Relaxed crystal structures

PbTb2Te4 (Pnma), relaxed in r2SCAN+rVV10:
{"group": "Pnma", "cell": {"a": 13.839, "b": 4.365, "c": 15.813}, "sites": [["Pb", "4c", 0.7332, 0.25, 0.6808], ["Tb", "4c", 0.4086, 0.25, 0.0845], ["Tb", "4c", 0.4434, 0.25, 0.6161], ["Te", "4c", 0.2031, 0.25, 0.1691], ["Te", "4c", 0.1264, 0.25, 0.4537], ["Te", "4c", 0.5429, 0.25, 0.7863], ["Te", "4c", 0.4045, 0.25, 0.426]]}
